Relaxed crystal structures

CaPtBi (F-43m), relaxed in r2SCAN+rVV10:
{"group": "F-43m", "cell": {"a": 6.719}, "sites": [["Ca", "4a", 0, 0, 0], ["Pt", "4c", 0.25, 0.25, 0.25], ["Bi", "4b", 0.5, 0.5, 0.5]]}

CaRuGe (P4/nmm), relaxed in r2SCAN+rVV10:
{"group": "P4/nmm", "origin": 2, "cell": {"a": 4.303, "c": 6.593}, "sites": [["Ca", "2c", 0.25, 0.25, 0.6847], ["Ru", "2a", 0.75, 0.25, 0], ["Ge", "2c", 0.25, 0.25, 0.1862]]}

CaLaP (R3m), relaxed in r2SCAN+rVV10:
{"group": "R3m", "cell": {"a": 4.148, "c": 20.312}, "sites": [["Ca", "3a", 0, 0, 0.746], ["La", "3a", 0, 0, 0.2532], ["P", "3a", 0, 0, -0.0016]]}

CaLaN (R3m), relaxed in r2SCAN+rVV10:
{"group": "R3m", "cell": {"a": 3.625, "c": 19.171}, "sites": [["Ca", "3a", 0, 0, 0.739], ["La", "3a", 0, 0, 0.2618], ["N", "3a", 0, 0, -0.0035]]}

CaTcSi (P4/nmm), relaxed in r2SCAN+rVV10:
{"group": "P4/nmm", "origin": 2, "cell": {"a": 4.117, "c": 7.177}, "sites": [["Ca", "2c", 0.25, 0.25, 0.6695], ["Tc", "2a", 0.75, 0.25, 0], ["Si", "2c", 0.25, 0.25, 0.1903]]}

CaRuSn (P4/nmm), relaxed in r2SCAN+rVV10:
{"group": "P4/nmm", "origin": 2, "cell": {"a": 4.536, "c": 6.817}, "sites": [["Ca", "2c", 0.25, 0.25, 0.7015], ["Ru", "2a", 0.75, 0.25, 0], ["Sn", "2c", 0.25, 0.25, 0.2011]]}

CaAlGe (P-6m2), relaxed in r2SCAN+rVV10:
{"group": "P-6m2", "cell": {"a": 4.223, "c": 4.387}, "sites": [["Ca", "1a", 0, 0, 0], ["Al", "1d", "1/3", "2/3", 0.5], ["Ge", "1f", "2/3", "1/3", 0.5]]}

CaAlGe (P-6m2), relaxed in r2SCAN+rVV10:
{"group": "P-6m2", "cell": {"a": 4.206, "c": 8.859}, "sites": [["Ca", "1a", 0, 0, 0], ["Ca", "1b", 0, 0, 0.5], ["Al", "2h", "1/3", "2/3", 0.2214], ["Ge", "2i", "2/3", "1/3", 0.2701]]}

CaRh2 (Fd-3m), relaxed in r2SCAN+rVV10:
{"group": "Fd-3m", "origin": 2, "cell": {"a": 7.473}, "sites": [["Ca", "8a", 0.125, 0.125, 0.125], ["Rh", "16d", 0.5, 0.5, 0.5]]}

CaRhIr (Imma), relaxed in r2SCAN+rVV10:
{"group": "Imma", "cell": {"a": 5.19, "b": 5.34, "c": 7.57}, "sites": [["Ca", "4e", 0, 0.25, 0.1235], ["Rh", "4b", 0, 0, 0.5], ["Ir", "4d", 0.25, 0.25, 0.75]]}

CaScGe (P4/nmm), relaxed in r2SCAN+rVV10:
{"group": "P4/nmm", "origin": 2, "cell": {"a": 4.415, "c": 7.579}, "sites": [["Ca", "2c", 0.25, 0.25, 0.6437], ["Sc", "2a", 0.75, 0.25, 0], ["Ge", "2c", 0.25, 0.25, 0.2346]]}
